Relaxed structures: Si0.6875Ge0.1875Sn0.125/Si0.875Ge0.125 on Si(001)

Each layer is strained to the substrate's lattice, and an alloy is one quasirandom cell.

A superlattice of the two layers (Ge13Si77Sn6), relaxed in r2SCAN:
96
Lattice="7.682 0 0 0 7.682 0 0 0 33.63" pbc="T T T"
Si 7.567 3.861 0.553
Si 3.953 3.855 0.687
Ge 0.014 7.637 0.706
Si 3.833 7.653 0.783
Sn 1.86 3.856 2.109
Si 5.822 3.862 2.081
Si 5.77 7.652 2.106
Si 1.915 7.641 2.176
Si 5.901 1.911 3.394
Si 5.778 5.764 3.499
Si 1.759 1.807 3.57
Si 1.92 5.843 3.672
Sn 3.882 1.986 4.882
Si 3.9 5.714 4.904
Si 7.61 1.872 5.005
Ge 7.633 5.803 5.031
Si 7.582 3.808 6.34
Si 3.961 3.964 6.398
Si 7.614 0.028 6.497
Sn 3.878 7.589 6.577
Sn 1.92 3.856 7.855
Ge 5.784 3.861 7.911
Ge 1.773 0 8.011
Si 5.89 0.002 8.045
Si 5.782 1.915 9.358
Si 5.8 5.785 9.368
Ge 1.909 1.885 9.497
Ge 1.889 5.809 9.508
Si 3.914 1.885 10.795
Si 7.616 1.941 10.824
Si 7.614 5.745 10.814
Si 3.912 5.804 10.792
Si 3.975 3.841 12.093
Si 7.554 3.863 12.142
Si 3.876 0.007 12.234
Ge 7.647 7.661 12.219
Sn 1.93 3.86 13.585
Si 5.759 3.865 13.603
Si 1.932 7.662 13.598
Si 5.748 7.674 13.648
Si 5.857 1.935 14.939
Si 1.807 1.8 15.024
Si 5.727 5.764 15.02
Si 1.963 5.878 15.106
Si 7.652 1.901 16.438
Ge 7.664 5.784 16.428
Sn 3.856 1.908 16.471
Si 3.865 5.79 16.474
Si 7.681 3.829 17.808
Si 7.649 0.016 17.855
Si 3.839 3.964 17.924
Si 3.868 7.571 17.97
Si 1.891 3.868 19.218
Si 5.788 3.865 19.229
Si 1.891 7.658 19.23
Si 5.789 7.659 19.287
Si 1.898 1.928 20.549
Si 5.784 1.933 20.585
Si 5.793 5.749 20.645
Si 1.886 5.756 20.618
Si 0.014 1.929 21.953
Ge 3.827 1.928 21.956
Si 0.007 5.752 22.012
Si 3.832 5.751 21.963
Si 0.03 0.01 23.322
Si 0.008 3.829 23.349
Si 3.811 7.66 23.333
Si 3.833 3.86 23.361
Ge 5.766 0.02 24.697
Si 1.915 3.842 24.721
Si 5.766 3.818 24.701
Si 1.915 7.676 24.72
Si 1.897 1.922 26.069
Si 5.785 1.943 26.094
Ge 5.767 5.732 26.12
Si 1.914 5.755 26.092
Si 0.009 1.926 27.469
Ge 3.833 1.925 27.459
Si 0.033 5.75 27.492
Si 3.807 5.751 27.484
Si 0.016 7.679 28.829
Si 3.823 7.663 28.837
Si 0.01 3.837 28.857
Si 3.832 3.853 28.862
Si 1.926 3.834 30.229
Si 5.757 3.841 30.213
Si 1.923 7.679 30.22
Si 5.757 7.673 30.155
Si 5.776 1.883 31.534
Si 5.742 5.789 31.546
Si 1.909 1.915 31.585
Si 1.94 5.756 31.585
Si 7.663 1.899 32.921
Si 7.665 5.763 32.868
Ge 3.862 1.89 32.971
Si 3.859 5.776 32.974
